Relaxed point defects in Ni6GeCo (Fm-3m)

Each is one defect in a periodic cell, named by the atoms that it adds and removes. Nearby atoms may have rearranged, and its site needn't be the most stable one. Unless it was free, the lattice is the bulk crystal's, which may come from another functional.

One interstitial H atom (Co8Ge8HNi48, net moment 38.8 μB), relaxed in r2SCAN with the lattice free:
65
Lattice="7.0373 0 -7.0373 -7.0373 -7.0373 0 0 7.0373 -7.0373" pbc="T T T"
Ge 3.521 3.518 -14.065
Ge 7.025 7.022 -14.065
Ni 1.754 1.751 -14.042
Ni -0.008 1.751 -12.31
Ni 1.754 3.513 -12.31
Ni 3.514 5.27 -12.313
Ni 5.273 7.028 -12.313
Co -0.005 -0.008 -10.553
Ni -1.762 1.751 -10.556
Ni 1.754 1.751 -10.553
Ge -0.005 3.51 -10.553
Co 3.513 3.51 -10.553
Ge 7.025 3.518 -10.561
Ni 1.754 5.267 -10.556
Ni 5.273 5.27 -10.554
Ge 3.521 7.022 -10.561
Ni 1.754 -3.497 -8.794
Ni -0.008 -1.765 -8.794
Ni -1.762 -0.011 -8.794
Ni 1.754 -0.008 -8.794
Ni -3.494 1.751 -8.794
Ni -0.005 1.751 -8.794
Ni 3.513 1.751 -8.794
Ni 7.002 1.751 -8.794
Ni -1.762 3.513 -8.795
Ni 1.754 3.51 -8.794
Ni 5.27 3.513 -8.794
Ni -0.008 5.267 -8.795
Ni 3.516 5.267 -8.794
Ni 1.754 6.999 -8.794
Co -0.016 -3.517 -7.025
Ni -1.765 -1.768 -7.034
Ni 1.754 -1.765 -7.033
Co -3.514 -0.019 -7.025
Ge -0.005 -0.008 -7.035
Co 3.513 -0.008 -7.035
Ni -1.762 1.751 -7.033
Ni 1.754 1.751 -7.035
Ni 5.27 1.751 -7.033
Co -0.005 3.51 -7.035
Ge 3.513 3.51 -7.035
Ni -1.765 5.27 -7.034
Ni 1.754 5.267 -7.033
Ni -1.765 -3.526 -5.276
Ni -3.523 -1.768 -5.276
Ni -0.006 -1.768 -5.276
Ni -5.283 -0.011 -5.273
Ni -1.765 -0.009 -5.276
Ni 1.754 -0.011 -5.278
Ni -3.522 1.751 -5.273
Ni -0.008 1.751 -5.278
Ni 3.516 1.751 -5.278
Ni -1.765 3.511 -5.276
Ni 1.754 3.513 -5.278
Ni -0.006 5.27 -5.276
Co -3.514 -3.517 -3.527
Ni -5.283 -1.765 -3.519
Ni -1.765 -1.768 -3.517
Ge -3.524 -0.008 -3.516
Co -0.016 -0.019 -3.527
Ni -1.767 1.751 -3.519
Ni 1.754 1.751 -3.547
H -5.283 -5.286 -1.757
Ni -3.522 -1.765 -1.757
Ni -1.767 -0.011 -1.757
